Relaxed structures from a DFT study of Co(CH3N(CH3)CH2CHN(CH3)CH3)Cl adsorbed on Co(0001)

They can include metastable forms and reference structures, such as a clean host or a free molecule. Learned potentials proposed many of the starting structures, and made any amorphous part.

A slab (C6ClCo101H15N2, net moment 166.6 μB), relaxed in rev-vdW-DF2 with the first 50 atoms held:
125
Lattice="12.3913 0 0 -6.1956 10.7311 0 0 0 25" pbc="T T F"
Co 0 1.431 6
Co 2.478 1.431 6
Co 4.956 1.431 6
Co 7.435 1.431 6
Co 9.913 1.431 6
Co -1.239 3.577 6
Co 1.239 3.577 6
Co 3.717 3.577 6
Co 6.196 3.577 6
Co 8.674 3.577 6
Co -2.478 5.723 6
Co 0 5.723 6
Co 2.478 5.723 6
Co 4.957 5.723 6
Co 7.435 5.723 6
Co -3.717 7.87 6
Co -1.239 7.87 6
Co 1.239 7.87 6
Co 3.717 7.87 6
Co 6.196 7.87 6
Co -4.957 10.016 6
Co -2.478 10.016 6
Co 0 10.016 6
Co 2.478 10.016 6
Co 4.957 10.016 6
Co 1.239 0.715 8.001
Co 3.717 0.715 8.001
Co 6.196 0.715 8.001
Co 8.674 0.715 8.001
Co 11.152 0.715 8.001
Co 0 2.862 8.001
Co 2.478 2.862 8.001
Co 4.957 2.862 8.001
Co 7.435 2.862 8.001
Co 9.913 2.862 8.001
Co -1.239 5.008 8.001
Co 1.239 5.008 8.001
Co 3.717 5.008 8.001
Co 6.196 5.008 8.001
Co 8.674 5.008 8.001
Co -2.478 7.154 8.001
Co 0 7.154 8.001
Co 2.478 7.154 8.001
Co 4.957 7.154 8.001
Co 7.435 7.154 8.001
Co -3.717 9.3 8.001
Co -1.239 9.3 8.001
Co 1.239 9.3 8.001
Co 3.717 9.3 8.001
Co 6.196 9.3 8.001
Co 4.934 1.422 10.042
Co 7.444 1.435 10.01
Co 9.918 1.426 10.044
Co -1.236 3.574 10.038
Co 3.703 3.577 10.047
Co 6.197 3.578 10.031
Co 8.677 3.577 10.043
Co -2.481 5.714 10.042
Co 0.002 5.718 10.036
Co 2.474 5.733 10.036
Co 4.959 5.726 10.037
Co 7.436 5.722 10.045
Co -1.239 7.85 9.996
Co -3.717 7.864 10.032
Co 3.714 7.871 10.044
Co 6.196 7.869 10.042
Co -4.961 10.018 10.037
Co -2.486 10.045 10.034
Co 4.949 10.014 10.043
Co 0.014 1.423 10.05
Co 2.496 1.444 10.098
Co 1.258 3.567 10.057
Co 1.232 7.892 10.074
Co 0.011 10.011 10.059
Co 2.457 10.01 10.073
Co 4.968 2.881 11.947
Co -1.314 9.233 11.927
Co 1.261 0.691 12.002
Co 8.679 0.743 11.98
Co 11.156 0.712 11.981
Co 6.194 0.795 11.956
Co -0.017 2.866 11.961
Co 7.44 2.881 11.975
Co 9.914 2.865 11.984
Co -1.241 5.003 11.982
Co 1.234 5.024 11.969
Co 3.72 5.034 11.962
Co 6.195 5.014 11.981
Co 8.671 5.004 11.994
Co -2.494 7.125 11.973
Co -0.021 7.135 11.975
Co 2.481 7.147 11.981
Co 7.43 7.147 11.989
Co 4.958 7.156 11.985
Co -3.733 9.259 11.953
Co 3.727 9.303 11.98
Co 6.189 9.291 11.978
Co 2.489 2.9 12.1
Co 1.233 9.307 12.147
Co 3.72 0.685 12.196
Co -0.571 10.258 13.723
H 1.521 0.746 13.799
C 2.635 1.003 13.894
N 2.558 2.478 14.159
H 0.45 2.468 14.439
H 4.655 2.705 14.352
Cl 1.398 9.428 14.493
H 3.686 4.159 14.736
C 3.729 3.065 14.829
H -3.817 9.869 14.815
C 1.352 2.871 14.926
H 1.282 3.967 14.944
C 2.95 0.045 15.065
H -2.392 8.265 15.068
N -1.849 10.297 15.348
C -1.944 8.898 15.847
H 3.736 2.802 15.904
H 2.532 0.436 16.017
H 5.279 1.369 15.995
H 1.408 2.491 15.964
H -0.937 8.525 16.07
C 5.034 0.376 16.382
H -0.225 10.606 16.657
H -2.564 8.855 16.762
H 4.399 0.478 17.283

A slab (C6ClCo101H15N2, net moment 166.4 μB), relaxed in rev-vdW-DF2 with the first 50 atoms held:
125
Lattice="12.3913 0 0 -6.1956 10.7311 0 0 0 25" pbc="T T F"
Co 0 1.431 6
Co 2.478 1.431 6
Co 4.956 1.431 6
Co 7.435 1.431 6
Co 9.913 1.431 6
Co -1.239 3.577 6
Co 1.239 3.577 6
Co 3.717 3.577 6
Co 6.196 3.577 6
Co 8.674 3.577 6
Co -2.478 5.723 6
Co 0 5.723 6
Co 2.478 5.723 6
Co 4.957 5.723 6
Co 7.435 5.723 6
Co -3.717 7.87 6
Co -1.239 7.87 6
Co 1.239 7.87 6
Co 3.717 7.87 6
Co 6.196 7.87 6
Co -4.957 10.016 6
Co -2.478 10.016 6
Co 0 10.016 6
Co 2.478 10.016 6
Co 4.957 10.016 6
Co 1.239 0.715 8.001
Co 3.717 0.715 8.001
Co 6.196 0.715 8.001
Co 8.674 0.715 8.001
Co 11.152 0.715 8.001
Co 0 2.862 8.001
Co 2.478 2.862 8.001
Co 4.957 2.862 8.001
Co 7.435 2.862 8.001
Co 9.913 2.862 8.001
Co -1.239 5.008 8.001
Co 1.239 5.008 8.001
Co 3.717 5.008 8.001
Co 6.196 5.008 8.001
Co 8.674 5.008 8.001
Co -2.478 7.154 8.001
Co 0 7.154 8.001
Co 2.478 7.154 8.001
Co 4.957 7.154 8.001
Co 7.435 7.154 8.001
Co -3.717 9.3 8.001
Co -1.239 9.3 8.001
Co 1.239 9.3 8.001
Co 3.717 9.3 8.001
Co 6.196 9.3 8.001
Co 0.001 1.45 10.048
Co 7.434 1.432 10.03
Co 9.913 1.429 10.038
Co 1.226 3.568 10.048
Co 3.74 3.571 10.036
Co 8.677 3.58 10.039
Co -2.477 5.721 10.047
Co -0.003 5.727 10.04
Co 2.477 5.721 10.032
Co 4.96 5.726 10.038
Co 7.438 5.719 10.041
Co -3.714 7.865 10.04
Co -1.244 7.872 10.043
Co 1.238 7.868 10.043
Co 3.717 7.869 10.044
Co 6.196 7.863 10.041
Co -4.957 10.001 10.01
Co -0.005 10.011 10.031
Co 2.478 10.013 10.041
Co 4.957 10.016 10.041
Co 2.486 1.429 10.065
Co 4.935 1.446 10.092
Co -1.227 3.571 10.06
Co 6.18 3.568 10.06
Co -2.483 10.038 10.068
Co 6.224 0.693 11.938
Co 1.208 0.637 11.955
Co 8.675 0.708 11.972
Co 11.139 0.693 11.976
Co 2.49 2.933 11.97
Co 7.448 2.863 11.962
Co 9.9 2.859 11.975
Co -1.245 5.022 11.979
Co 1.242 5.035 11.967
Co 3.719 5.043 11.957
Co 6.202 5.023 11.975
Co 8.671 5.01 11.988
Co 7.433 7.148 11.987
Co -2.481 7.156 11.99
Co -0.004 7.161 11.985
Co 2.477 7.161 11.986
Co 4.956 7.157 11.99
Co -3.732 9.271 11.976
Co -1.239 9.287 11.976
Co 1.24 9.294 11.982
Co 3.712 9.295 11.989
Co 6.183 9.278 11.974
Co 3.683 0.706 12.135
Co -0.004 2.862 12.091
Co 4.964 2.891 12.121
H 4.546 0.523 13.67
Co 1.942 1.697 13.843
C 3.875 1.306 14.206
N 4.761 2.515 14.253
H 6.519 1.326 14.412
Cl -0.021 2.693 14.372
H 3.166 3.878 14.554
H 6.739 3.063 14.759
H -4.507 9.601 14.772
C 6.062 2.206 14.892
H 4.8 4.534 14.86
C 4.155 3.651 14.979
C 3.531 0.63 15.543
H -2.373 10.298 15.535
H -5.91 10.319 15.6
N 2.05 0.739 15.699
C -4.825 10.162 15.662
H 5.942 2.01 15.975
H 4.057 3.428 16.059
H 4.031 1.102 16.405
H -4.586 9.576 16.571
C 1.652 1.488 16.898
H 0.561 1.603 16.91
H 2.103 2.489 16.884
H 1.973 0.954 17.812
